Relaxed structures from a DFT study of atomic Br adsorbed on Mo(110)

They can include metastable forms and reference structures, such as a clean host or a free molecule. Learned potentials proposed many of the starting structures, and made any amorphous part.

A slab (BrMo64), relaxed in rev-vdW-DF2 with the first 32 atoms held:
65
Lattice="10.9074 0 0 -3.6358 10.2836 0 0 0 22.5" pbc="T T F"
Mo 0 0 6
Mo 2.727 0 6
Mo 5.454 0 6
Mo 8.181 0 6
Mo -0.909 2.571 6
Mo 1.818 2.571 6
Mo 4.545 2.571 6
Mo 7.272 2.571 6
Mo -1.818 5.142 6
Mo 0.909 5.142 6
Mo 3.636 5.142 6
Mo 6.363 5.142 6
Mo -2.727 7.713 6
Mo 0 7.713 6
Mo 2.727 7.713 6
Mo 5.454 7.713 6
Mo 0.909 1.285 8.226
Mo 3.636 1.285 8.226
Mo 6.363 1.285 8.226
Mo 9.089 1.285 8.226
Mo 0 3.856 8.226
Mo 2.727 3.856 8.226
Mo 5.454 3.856 8.226
Mo 8.181 3.856 8.226
Mo -0.909 6.427 8.226
Mo 1.818 6.427 8.226
Mo 4.545 6.427 8.226
Mo 7.272 6.427 8.226
Mo -1.818 8.998 8.226
Mo 0.909 8.998 8.226
Mo 3.636 8.998 8.226
Mo 6.363 8.998 8.226
Mo 5.469 0.007 10.446
Mo 9.088 5.125 10.446
Mo 0.001 0 10.453
Mo 8.181 0.001 10.46
Mo -0.91 2.571 10.46
Mo 1.816 2.568 10.456
Mo 4.544 2.57 10.467
Mo 7.271 2.572 10.465
Mo 0.904 5.143 10.462
Mo 3.632 5.145 10.459
Mo 6.364 5.143 10.467
Mo -2.718 7.708 10.478
Mo -0.001 7.714 10.48
Mo 2.725 7.717 10.462
Mo 5.455 7.716 10.456
Mo -0.902 10.277 10.478
Mo 0.915 1.289 12.604
Mo 3.638 1.306 12.586
Mo 6.365 1.286 12.602
Mo 9.089 1.286 12.589
Mo -0.006 3.874 12.601
Mo 2.724 3.854 12.602
Mo 5.461 3.851 12.599
Mo 8.181 3.854 12.602
Mo -0.869 6.393 12.626
Mo 1.882 6.382 12.606
Mo 4.546 6.431 12.602
Mo 7.254 6.419 12.586
Mo 0.955 8.972 12.626
Mo 3.617 8.998 12.602
Mo 6.361 8.992 12.604
Mo -1.909 9.062 12.637
Br -0.567 8.113 14.695
